Relaxed structures from a DFT study of C2H6 adsorbed on Si/Ti-terminated C54-TiSi2(131) (axes a < b < c)

They can include metastable forms and reference structures, such as a clean host or a free molecule. Learned potentials proposed many of the starting structures, and made any amorphous part.

A slab (C2H6Si48Ti24), relaxed in rev-vdW-DF2 with the first 36 atoms held:
80
Lattice="11.2998 0 0 -0.3276 9.7828 0 0 0 25" pbc="T T F"
Ti 2.534 0.134 6.02
Si -0.004 1.211 6
Si 8.731 2.317 6.04
Ti 6.192 3.394 6.02
Si 3.653 4.472 6
Si 1.088 5.578 6.04
Ti 9.849 6.655 6.02
Si 7.311 7.733 6
Si 4.746 8.839 6.04
Si 6.667 0.95 6.575
Si 4.103 2.057 6.615
Ti 1.564 3.134 6.596
Si 10.325 4.211 6.575
Si 7.76 5.317 6.615
Ti 5.221 6.395 6.596
Si 2.682 7.472 6.575
Si 0.117 8.578 6.615
Ti 8.879 9.656 6.596
Si 4.083 0.167 8.302
Si 1.518 1.274 8.342
Ti 10.279 2.351 8.322
Si 7.74 3.428 8.302
Si 5.175 4.535 8.342
Ti 2.636 5.612 8.322
Si 0.098 6.689 8.302
Si 8.832 7.796 8.342
Ti 6.294 8.873 8.322
Si 8.189 1.013 8.918
Ti 5.651 2.09 8.898
Si 3.112 3.168 8.878
Si 0.547 4.274 8.918
Ti 9.308 5.351 8.898
Si 6.769 6.428 8.878
Si 4.204 7.535 8.918
Ti 1.666 8.612 8.898
Si 10.427 9.69 8.878
Si 0.515 2.39 10.627
Si 4.173 5.652 10.629
Si 7.83 8.911 10.622
Si 5.603 0.26 10.682
Ti 3.045 1.331 10.685
Si 9.261 3.518 10.68
Ti 6.705 4.592 10.679
Si 1.62 6.782 10.681
Ti 10.359 7.85 10.683
Ti 9.734 1.038 11.199
Si 7.229 2.15 11.194
Ti 2.086 4.303 11.198
Si 10.888 5.407 11.178
Ti 5.746 7.566 11.214
Si 3.246 8.671 11.181
Si 0.952 0 11.278
Si 4.615 3.262 11.288
Si 8.263 6.524 11.284
Ti 7.136 0.275 12.889
Si 4.685 1.288 12.909
Ti 10.79 3.544 12.889
Si 8.345 4.535 12.891
Ti 3.148 6.811 12.893
Si 0.698 7.806 12.909
Si 1.978 2.474 12.973
Si 5.632 5.727 12.966
Si 9.287 8.992 12.963
Ti 2.554 0.006 13.442
Ti 9.871 6.522 13.44
Si 11.261 1.051 13.484
Si 8.766 2.086 13.508
Ti 6.215 3.268 13.501
Si 3.594 4.324 13.466
Si 1.107 5.37 13.518
Si 7.283 7.567 13.501
Si 4.759 8.637 13.527
H 6.893 4.064 15.367
H 5.506 2.82 15.53
C 6.217 3.5 16.062
H 4.789 5.125 16.294
H 6.879 2.848 16.648
C 5.441 4.495 16.916
H 6.129 5.151 17.467
H 4.81 3.97 17.647

A slab (C2H6Si48Ti24), relaxed in rev-vdW-DF2 with the first 36 atoms held:
80
Lattice="11.2998 0 0 -0.3276 9.7828 0 0 0 25" pbc="T T F"
Ti 2.534 0.134 6.02
Si -0.004 1.211 6
Si 8.731 2.317 6.04
Ti 6.192 3.394 6.02
Si 3.653 4.472 6
Si 1.088 5.578 6.04
Ti 9.849 6.655 6.02
Si 7.311 7.733 6
Si 4.746 8.839 6.04
Si 6.667 0.95 6.575
Si 4.103 2.057 6.615
Ti 1.564 3.134 6.596
Si 10.325 4.211 6.575
Si 7.76 5.317 6.615
Ti 5.221 6.395 6.596
Si 2.682 7.472 6.575
Si 0.117 8.578 6.615
Ti 8.879 9.656 6.596
Si 4.083 0.167 8.302
Si 1.518 1.274 8.342
Ti 10.279 2.351 8.322
Si 7.74 3.428 8.302
Si 5.175 4.535 8.342
Ti 2.636 5.612 8.322
Si 0.098 6.689 8.302
Si 8.832 7.796 8.342
Ti 6.294 8.873 8.322
Si 8.189 1.013 8.918
Ti 5.651 2.09 8.898
Si 3.112 3.168 8.878
Si 0.547 4.274 8.918
Ti 9.308 5.351 8.898
Si 6.769 6.428 8.878
Si 4.204 7.535 8.918
Ti 1.666 8.612 8.898
Si 10.427 9.69 8.878
Si 0.515 2.389 10.622
Si 4.172 5.652 10.627
Si 7.83 8.914 10.626
Si 5.604 0.26 10.681
Ti 3.044 1.328 10.684
Si 9.259 3.521 10.681
Ti 6.702 4.592 10.685
Si 1.617 6.78 10.681
Ti 10.362 7.853 10.677
Ti 9.731 1.044 11.211
Si 7.23 2.149 11.181
Ti 2.092 4.298 11.197
Si 10.884 5.412 11.192
Ti 5.745 7.564 11.201
Si 3.246 8.668 11.178
Si 0.949 0 11.284
Si 4.609 3.261 11.28
Si 8.272 6.524 11.293
Ti 7.132 0.288 12.894
Si 4.683 1.285 12.909
Ti 10.792 3.535 12.886
Si 8.342 4.548 12.905
Ti 3.146 6.805 12.89
Si 0.699 7.799 12.9
Si 1.971 2.471 12.966
Si 5.633 5.734 12.974
Si 9.284 8.988 12.959
Ti 2.556 -0.001 13.44
Ti 6.213 3.266 13.443
Si -0.033 1.044 13.499
Si 8.746 2.114 13.526
Si 3.617 4.312 13.487
Si 1.119 5.348 13.498
Ti 9.87 6.528 13.502
Si 7.255 7.581 13.479
Si 4.764 8.629 13.518
H 10.299 7.456 15.393
H 9.459 5.792 15.539
C 9.881 6.674 16.08
H 0.493 5.73 16.52
H 9.029 7.157 16.578
C 10.964 6.219 17.052
H 0.071 7.077 17.607
H 10.556 5.505 17.78

A slab (C2H6Si48Ti24), relaxed in rev-vdW-DF2 with the first 36 atoms held:
80
Lattice="11.2998 0 0 -0.3276 9.7828 0 0 0 25" pbc="T T F"
Ti 2.534 0.134 6.02
Si -0.004 1.211 6
Si 8.731 2.317 6.04
Ti 6.192 3.394 6.02
Si 3.653 4.472 6
Si 1.088 5.578 6.04
Ti 9.849 6.655 6.02
Si 7.311 7.733 6
Si 4.746 8.839 6.04
Si 6.667 0.95 6.575
Si 4.103 2.057 6.615
Ti 1.564 3.134 6.596
Si 10.325 4.211 6.575
Si 7.76 5.317 6.615
Ti 5.221 6.395 6.596
Si 2.682 7.472 6.575
Si 0.117 8.578 6.615
Ti 8.879 9.656 6.596
Si 4.083 0.167 8.302
Si 1.518 1.274 8.342
Ti 10.279 2.351 8.322
Si 7.74 3.428 8.302
Si 5.175 4.535 8.342
Ti 2.636 5.612 8.322
Si 0.098 6.689 8.302
Si 8.832 7.796 8.342
Ti 6.294 8.873 8.322
Si 8.189 1.013 8.918
Ti 5.651 2.09 8.898
Si 3.112 3.168 8.878
Si 0.547 4.274 8.918
Ti 9.308 5.351 8.898
Si 6.769 6.428 8.878
Si 4.204 7.535 8.918
Ti 1.666 8.612 8.898
Si 10.427 9.69 8.878
Si 0.515 2.391 10.627
Si 4.173 5.653 10.628
Si 7.829 8.912 10.623
Si 5.603 0.261 10.683
Ti 3.045 1.332 10.686
Si 9.26 3.518 10.68
Ti 6.704 4.592 10.679
Si 1.619 6.782 10.681
Ti 10.359 7.851 10.684
Ti 9.734 1.038 11.197
Si 7.229 2.15 11.193
Ti 2.086 4.303 11.197
Si 10.888 5.407 11.177
Ti 5.746 7.566 11.213
Si 3.246 8.671 11.18
Si 0.952 0.001 11.279
Si 4.615 3.262 11.29
Si 8.263 6.524 11.283
Ti 7.135 0.276 12.89
Si 4.686 1.289 12.91
Ti 10.789 3.544 12.889
Si 8.345 4.537 12.889
Ti 3.147 6.812 12.893
Si 0.698 7.807 12.908
Si 1.977 2.475 12.975
Si 5.631 5.728 12.965
Si 9.285 8.994 12.966
Ti 2.555 0.006 13.442
Ti 9.87 6.522 13.439
Si 11.261 1.051 13.485
Si 8.767 2.084 13.507
Ti 6.216 3.27 13.501
Si 3.592 4.326 13.467
Si 1.107 5.369 13.517
Si 7.283 7.566 13.5
Si 4.761 8.635 13.526
H 6.937 4.04 15.367
H 5.468 2.894 15.532
C 6.222 3.527 16.063
H 4.913 5.253 16.279
H 6.834 2.834 16.655
C 5.511 4.578 16.907
H 6.24 5.185 17.463
H 4.838 4.103 17.634

A slab (C2H6Si48Ti24), relaxed in rev-vdW-DF2 with the first 36 atoms held:
80
Lattice="11.2998 0 0 -0.3276 9.7828 0 0 0 25" pbc="T T F"
Ti 2.534 0.134 6.02
Si -0.004 1.211 6
Si 8.731 2.317 6.04
Ti 6.192 3.394 6.02
Si 3.653 4.472 6
Si 1.088 5.578 6.04
Ti 9.849 6.655 6.02
Si 7.311 7.733 6
Si 4.746 8.839 6.04
Si 6.667 0.95 6.575
Si 4.103 2.057 6.615
Ti 1.564 3.134 6.596
Si 10.325 4.211 6.575
Si 7.76 5.317 6.615
Ti 5.221 6.395 6.596
Si 2.682 7.472 6.575
Si 0.117 8.578 6.615
Ti 8.879 9.656 6.596
Si 4.083 0.167 8.302
Si 1.518 1.274 8.342
Ti 10.279 2.351 8.322
Si 7.74 3.428 8.302
Si 5.175 4.535 8.342
Ti 2.636 5.612 8.322
Si 0.098 6.689 8.302
Si 8.832 7.796 8.342
Ti 6.294 8.873 8.322
Si 8.189 1.013 8.918
Ti 5.651 2.09 8.898
Si 3.112 3.168 8.878
Si 0.547 4.274 8.918
Ti 9.308 5.351 8.898
Si 6.769 6.428 8.878
Si 4.204 7.535 8.918
Ti 1.666 8.612 8.898
Si 10.427 9.69 8.878
Si 0.515 2.391 10.627
Si 4.173 5.653 10.628
Si 7.829 8.912 10.623
Si 5.603 0.261 10.683
Ti 3.045 1.332 10.686
Si 9.261 3.518 10.68
Ti 6.705 4.592 10.679
Si 1.619 6.782 10.681
Ti 10.359 7.851 10.684
Ti 9.735 1.038 11.197
Si 7.229 2.15 11.194
Ti 2.087 4.303 11.197
Si 10.888 5.407 11.177
Ti 5.746 7.566 11.213
Si 3.246 8.671 11.18
Si 0.952 0.001 11.279
Si 4.615 3.263 11.29
Si 8.263 6.524 11.283
Ti 7.135 0.276 12.89
Si 4.687 1.289 12.91
Ti 10.789 3.545 12.889
Si 8.345 4.537 12.889
Ti 3.147 6.812 12.893
Si 0.698 7.808 12.908
Si 1.977 2.475 12.976
Si 5.631 5.729 12.966
Si 9.286 8.994 12.966
Ti 2.556 0.007 13.442
Ti 9.871 6.523 13.439
Si 11.261 1.051 13.485
Si 8.768 2.083 13.507
Ti 6.217 3.27 13.502
Si 3.593 4.325 13.467
Si 1.107 5.369 13.518
Si 7.284 7.566 13.5
Si 4.761 8.635 13.527
H 6.937 4.045 15.369
H 5.48 2.885 15.535
C 6.228 3.524 16.065
H 4.905 5.238 16.288
H 6.849 2.836 16.654
C 5.509 4.566 16.914
H 6.234 5.178 17.47
H 4.841 4.083 17.64

A slab (C2H6Si48Ti24), relaxed in rev-vdW-DF2 with the first 36 atoms held:
80
Lattice="11.2998 0 0 -0.3276 9.7828 0 0 0 25" pbc="T T F"
Ti 2.534 0.134 6.02
Si -0.004 1.211 6
Si 8.731 2.317 6.04
Ti 6.192 3.394 6.02
Si 3.653 4.472 6
Si 1.088 5.578 6.04
Ti 9.849 6.655 6.02
Si 7.311 7.733 6
Si 4.746 8.839 6.04
Si 6.667 0.95 6.575
Si 4.103 2.057 6.615
Ti 1.564 3.134 6.596
Si 10.325 4.211 6.575
Si 7.76 5.317 6.615
Ti 5.221 6.395 6.596
Si 2.682 7.472 6.575
Si 0.117 8.578 6.615
Ti 8.879 9.656 6.596
Si 4.083 0.167 8.302
Si 1.518 1.274 8.342
Ti 10.279 2.351 8.322
Si 7.74 3.428 8.302
Si 5.175 4.535 8.342
Ti 2.636 5.612 8.322
Si 0.098 6.689 8.302
Si 8.832 7.796 8.342
Ti 6.294 8.873 8.322
Si 8.189 1.013 8.918
Ti 5.651 2.09 8.898
Si 3.112 3.168 8.878
Si 0.547 4.274 8.918
Ti 9.308 5.351 8.898
Si 6.769 6.428 8.878
Si 4.204 7.535 8.918
Ti 1.666 8.612 8.898
Si 10.427 9.69 8.878
Si 0.514 2.388 10.62
Si 4.172 5.65 10.628
Si 7.828 8.913 10.622
Si 5.602 0.258 10.683
Ti 3.043 1.327 10.684
Si 9.259 3.519 10.678
Ti 6.702 4.591 10.679
Si 1.614 6.777 10.679
Ti 10.362 7.849 10.672
Ti 9.73 1.045 11.214
Si 7.229 2.147 11.181
Ti 2.089 4.297 11.201
Si 10.879 5.414 11.208
Ti 5.745 7.562 11.207
Si 3.244 8.665 11.176
Si 0.946 -0.001 11.281
Si 4.61 3.26 11.277
Si 8.271 6.529 11.306
Ti 7.132 0.285 12.895
Si 4.679 1.284 12.915
Ti 10.794 3.525 12.883
Si 8.338 4.544 12.868
Ti 3.143 6.8 12.888
Si 0.699 7.784 12.875
Si 9.275 8.979 12.943
Si 1.967 2.468 12.97
Si 5.641 5.731 12.984
Ti 6.213 3.263 13.44
Ti 2.223 9.776 13.435
Si -0.032 1.029 13.498
Si 8.743 2.115 13.535
Si 3.623 4.306 13.48
Si 1.124 5.331 13.514
Si 7.252 7.579 13.497
Si 4.754 8.631 13.515
Ti 9.864 6.528 13.564
H 9.294 5.277 15.318
H 10.071 7.822 15.266
H 0.053 6.79 16.012
C 10.305 7.109 16.104
C 9.345 5.933 16.226
H 8.317 6.257 16.436
H 9.679 5.241 17.013
H 10.228 7.777 16.976
